Relaxed point defects in TlK3I4 (Pm-3m)

Each is one defect in a periodic cell, named by the atoms that it adds and removes. Nearby atoms may have rearranged, and its site needn't be the most stable one. Unless it was free, the lattice is the bulk crystal's, which may come from another functional.

One I vacancy (I23K18Tl6, charge +1), relaxed in r2SCAN+rVV10:
47
Lattice="-6.9899 -6.9899 6.9899 -6.9899 6.9899 6.9899 -6.9899 0 -13.9797" pbc="T T T"
K -10.486 0 -10.468
I -6.971 -0.006 -10.518
I -13.943 -3.521 -6.995
K -10.484 -3.397 -6.989
I -10.485 -0.001 -6.991
Tl -6.966 0 -6.972
K -10.483 3.396 -6.994
I -13.946 3.515 -6.996
I -3.49 -0.001 -6.904
I -17.479 -3.46 -3.473
K -13.987 -3.5 -3.496
I -10.492 -3.536 -3.53
K -6.986 -3.495 -3.49
I -13.997 -0.002 -3.473
K -10.486 -0.003 -3.525
I -6.999 -0.002 -3.5
K -3.498 0 -3.461
I -17.473 3.457 -3.472
K -13.98 3.491 -3.497
I -10.487 3.531 -3.532
I -14.007 -3.464 -0.004
K -10.483 -3.507 -0.009
I -6.991 -3.493 -0.009
Tl -13.748 0.001 0.007
I -10.459 0 -0.034
Tl -6.985 -0.001 -0.001
I -3.517 -0.001 0.024
Tl -0.228 -0.002 -0.01
I -14.006 3.473 -0.003
K -10.483 3.507 -0.006
I -6.993 3.493 -0.011
K -13.968 -3.499 3.498
I -10.481 -3.497 3.481
K -6.995 -3.492 3.475
I -14.014 -0.004 3.468
K -10.489 -0.002 3.457
I -6.982 -0.002 3.498
I -10.49 3.495 3.494
K -7.003 3.489 3.476
K -17.478 -0.003 3.67
I -10.485 0 6.894
K -10.481 -3.481 6.975
Tl -13.976 0 6.989
Tl -7.007 -0.002 6.965
K -10.481 3.481 6.982
K -10.478 -0.003 10.299
I -13.952 -0.001 10.509

One I vacancy (I23K18Tl6, charge -1), relaxed in r2SCAN+rVV10:
47
Lattice="-6.9899 -6.9899 6.9899 -6.9899 6.9899 6.9899 -6.9899 0 -13.9797" pbc="T T T"
I -6.974 -0.001 -10.506
K -10.48 -3.641 -6.997
I -13.969 -3.483 -6.996
Tl -13.961 -0.001 -6.962
I -10.481 0.003 -6.991
Tl -7.003 0.002 -7.03
K -10.485 3.643 -6.996
K -13.985 -3.499 -3.497
I -10.488 -3.491 -3.5
I -14.003 -0.005 -3.496
K -10.515 -0.002 -3.466
I -6.987 -0.002 -3.517
K -3.479 -0.002 -3.488
K -13.979 3.491 -3.495
I -10.479 3.483 -3.5
K -17.48 -0.004 -3.296
I -13.983 -3.504 -0.007
K -10.508 -3.465 -0.014
I -6.993 -3.506 -0.011
Tl -20.16 0.006 -0.025
Tl -14.789 -0.003 0.016
I -10.441 0.002 0.001
Tl -6.988 0.001 -0.002
I -3.538 -0.004 -0.011
I -13.978 3.502 -0.004
K -10.505 3.468 -0.008
I -6.99 3.508 -0.012
K -17.475 -0.002 3.296
K -13.974 -3.493 3.478
I -10.48 -3.499 3.484
K -6.987 -3.5 3.493
I -3.499 -3.487 3.487
I -13.984 -0.002 3.498
K -10.506 -0.002 3.484
I -6.987 0.002 3.516
K -3.473 -0.004 3.459
K -13.982 3.489 3.48
I -10.489 3.493 3.498
K -6.991 3.501 3.494
I -3.501 3.479 3.487
I -17.473 -0.002 6.918
K -10.461 -3.53 6.988
Tl -13.975 0.001 6.989
K -10.464 3.52 6.992
I -6.983 3.488 6.984
I -10.477 -0.008 7.051
I -13.978 0.001 10.483

One Tl vacancy (I24K18Tl5, charge -1), relaxed in r2SCAN+rVV10:
47
Lattice="-6.9899 -6.9899 6.9899 -6.9899 6.9899 6.9899 -6.9899 0 -13.9797" pbc="T T T"
I -6.976 -0.003 -10.379
K -10.523 -3.512 -7.003
I -10.468 0.014 -6.998
Tl -6.989 0.003 -6.997
K -10.525 3.538 -7.003
K -13.988 -3.53 -3.536
I -10.476 -3.475 -3.495
K -6.991 -3.495 -3.498
K -17.501 -0.005 -3.466
I -13.982 0 -3.502
K -10.484 0.011 -3.509
I -6.984 0.001 -3.454
K -3.46 -0.004 -3.461
K -13.983 3.524 -3.534
I -10.474 3.498 -3.493
I -13.989 -3.495 -0.008
K -10.487 -3.492 -0.002
I -6.988 -3.501 0
I -17.376 0.011 0.001
Tl -13.992 0 -0.022
I -10.49 0.005 -0.003
Tl -6.98 0.001 0.011
I -3.592 -0.002 -0.008
I -13.984 3.498 -0.004
K -10.484 3.497 -0.007
I -6.985 3.495 0.001
I -13.973 0.001 3.434
K -13.977 -3.494 3.491
I -10.492 -3.492 3.488
K -6.98 -3.542 3.531
K -17.497 0.012 3.454
K -10.477 -0.007 3.504
I -6.982 -0.014 3.493
K -3.463 -0.004 3.463
I -10.495 3.48 3.481
K -6.984 3.512 3.53
I -3.497 3.486 3.491
K -10.447 -3.523 6.994
I -6.99 -3.478 6.987
I -17.469 0.003 6.988
Tl -13.973 -0.005 6.975
I -10.497 -0.001 6.99
Tl -6.988 -0.002 6.988
K -10.45 3.52 6.988
I -6.993 3.474 6.987
I -13.985 -0.016 10.354
I -10.481 3.489 10.478

One interstitial I atom (I25K18Tl6, charge +1), loosely relaxed in r2SCAN+rVV10:
49
Lattice="-6.9899 -6.9899 6.9899 -6.9899 6.9899 6.9899 -6.9899 0 -13.9797" pbc="T T T"
I -10.407 -3.43 -10.482
I -7.058 -0.052 -10.531
I -12.232 -5.214 -7.025
K -9.835 -3.025 -7.013
Tl -7.016 0.015 -7.001
I -3.611 0.03 -7.017
I -10.693 0.15 -7.006
K -10.472 3.465 -7.025
I -10.43 -3.426 -3.563
K -13.936 -3.53 -3.481
I -14.008 -0.03 -3.507
I -7.037 -0.017 -3.547
K -3.553 0.003 -3.537
K -10.514 0.07 -3.515
K -13.902 3.444 -3.469
I -10.442 3.564 -3.542
I -6.945 3.448 -0.054
I -13.98 -3.569 -0.021
K -10.475 -3.487 -0.038
I -7.009 -3.539 -0.03
I -16.998 -0.168 -0.016
Tl -13.669 -0.059 0.007
Tl -7.097 -0.058 -0.025
I -10.428 0.021 -0.013
I -3.757 -0.005 -0.019
I -13.613 3.359 0.009
K -10.296 3.544 -0.02
K -6.94 -3.535 3.422
K -6.947 3.451 3.414
K -13.948 -3.507 3.467
I -10.438 -3.495 3.463
I -14 -0.015 3.492
K -10.512 0.002 3.506
I -7.034 -0.032 3.485
K -17.512 0.062 3.5
K -3.566 0.056 3.493
K -13.912 3.474 3.493
I -10.416 3.502 3.513
K -10.586 -3.522 6.945
I -7.175 -3.077 6.966
Tl -14.073 -0.032 6.988
I -10.626 -0.042 6.991
Tl -7.153 0.138 6.968
I -6.971 3.319 6.962
K -10.548 3.434 6.99
Tl -7.571 6.437 6.994
I -10.446 -3.45 10.446
K -10.528 0.05 10.448
I -14.04 -0.054 10.537

One interstitial I atom (I25K18Tl6, charge -1), relaxed in r2SCAN+rVV10:
49
Lattice="-6.9899 -6.9899 6.9899 -6.9899 6.9899 6.9899 -6.9899 0 -13.9797" pbc="T T T"
K -10.48 -0.04 -10.362
I -7.207 -0.304 -9.588
K -10.591 -3.65 -6.951
I -3.59 -0.009 -6.953
K -10.422 3.384 -6.988
I -10.611 -0.08 -6.859
I -13.911 3.719 -6.848
Tl -7.102 -0.214 -6.485
I -12.792 -5.882 -5.613
I -13.855 -0.049 -3.581
K -13.988 -3.58 -3.485
K -6.936 -3.461 -3.452
K -3.426 0.077 -3.484
I -10.477 3.473 -3.469
I -10.359 -3.42 -3.373
K -10.383 0.007 -3.412
K -13.992 3.411 -3.378
I -6.884 0.063 -3.047
I -16.817 -0.291 -0.352
Tl -13.634 -0.211 -0.154
I -13.923 -3.736 0.045
K -10.463 -3.495 0.034
I -6.964 -3.389 0.01
K -10.549 3.505 0.026
I -7.073 3.616 0.008
I -10.174 0.032 0.059
I -3.481 0.098 0.106
I -14.014 3.258 0.093
Tl -6.864 0.113 0.238
I -13.947 0.006 3.22
K -13.989 -3.475 3.504
I -10.501 -3.44 3.5
K -7 -3.366 3.453
K -17.512 -0.034 3.486
K -10.447 0.059 3.477
I -3.516 3.449 3.47
I -10.433 3.582 3.542
K -6.965 3.642 3.514
I -6.965 0.167 3.615
Tl -7.32 6.784 6.162
Tl -14.099 0.111 6.614
I -7.279 -2.878 6.794
I -10.633 0.125 6.878
K -10.61 -3.384 6.987
Tl -7.078 0.283 7.01
K -10.464 3.574 7.039
I -13.887 0.15 9.86
K -10.382 -0.036 10.312
I -10.516 3.449 10.502

One interstitial K atom (I24K19Tl6, charge +1), relaxed in r2SCAN+rVV10:
49
Lattice="-6.9899 -6.9899 6.9899 -6.9899 6.9899 6.9899 -6.9899 0 -13.9797" pbc="T T T"
I -7.076 -0.025 -10.144
K -10.262 -3.286 -7.176
I -10.489 0.101 -6.97
K -10.487 3.536 -6.97
I -3.479 -0.016 -6.908
Tl -6.959 0.043 -6.743
K -12.435 -5.476 -5.44
I -10.528 -3.55 -3.527
K -10.506 -0.039 -3.493
K -3.582 -0.012 -3.491
I -13.977 0.097 -3.481
I -10.483 3.433 -3.494
K -13.963 3.538 -3.506
K -6.964 3.464 -3.432
K -14.163 -3.291 -3.26
I -7.046 -0.037 -3.33
I -17.144 -0.021 -0.096
K -10.508 -3.517 0.026
I -7.047 -3.516 -0.039
Tl -13.743 0.045 0.024
I -10.354 -0.024 -0.01
I -3.532 -0.041 -0.014
I -13.866 3.525 -0.016
K -10.421 3.468 0.009
I -6.974 3.489 -0.01
I -13.987 -3.469 0.128
Tl -7.002 -0.02 0.075
K -6.994 -3.495 3.433
K -7.03 3.435 3.435
I -10.467 -3.526 3.517
I -13.855 -0.011 3.485
K -10.409 -0.018 3.489
I -6.965 -0.019 3.546
K -3.528 0.03 3.514
K -13.971 3.476 3.472
I -10.489 3.49 3.482
I -3.576 3.524 3.504
K -17.245 -0.161 3.699
Tl -7.351 6.74 6.576
I -7.038 -3.233 6.911
Tl -13.943 -0.009 6.918
K -10.57 3.438 6.932
K -10.511 -3.488 6.991
I -10.484 -0.013 6.977
Tl -6.999 0.131 6.997
I -7.034 3.585 6.957
I -14.04 -0.045 10.385
K -10.487 0.026 10.435
I -10.486 3.514 10.391

One interstitial Tl atom (I24K18Tl7, charge +1), relaxed in r2SCAN+rVV10:
49
Lattice="-6.9899 -6.9899 6.9899 -6.9899 6.9899 6.9899 -6.9899 0 -13.9797" pbc="T T T"
I -7.058 -0.041 -10.11
K -10.291 -3.319 -7.162
I -10.496 0.084 -6.97
K -10.486 3.52 -6.975
Tl -6.969 0.03 -6.73
Tl -12.498 -5.516 -5.507
I -10.535 -3.559 -3.544
K -10.502 -0.044 -3.498
K -3.569 -0.01 -3.495
I -13.974 0.079 -3.476
I -10.491 3.428 -3.5
K -13.974 3.521 -3.493
K -6.974 3.467 -3.447
K -14.134 -3.328 -3.302
I -7.033 -0.041 -3.326
I -17.115 -0.041 -0.089
K -10.513 -3.526 0.012
I -7.054 -3.513 -0.04
Tl -13.726 0.033 0.031
I -10.335 -0.034 -0.014
I -3.493 -0.02 0
I -13.895 3.516 -0.008
K -10.437 3.468 0
I -6.975 3.487 -0.015
I -13.987 -3.475 0.092
Tl -6.978 -0.018 0.07
I -10.474 6.972 0.067
K -6.997 -3.483 3.439
K -7.032 3.447 3.434
I -10.471 -3.524 3.513
I -13.887 -0.015 3.496
K -10.425 -0.019 3.484
I -6.972 -0.01 3.542
K -3.524 0.018 3.52
K -13.978 3.471 3.471
I -10.495 3.49 3.482
I -3.569 3.514 3.5
K -17.296 -0.152 3.657
Tl -7.312 6.73 6.603
I -7.024 -3.151 6.935
Tl -13.959 -0.011 6.932
K -10.574 3.452 6.935
K -10.505 -3.473 6.985
I -10.487 -0.003 6.974
Tl -7.014 0.184 6.995
I -7.037 3.599 6.953
I -14.023 -0.021 10.414
K -10.478 0.016 10.438
I -10.489 3.506 10.398
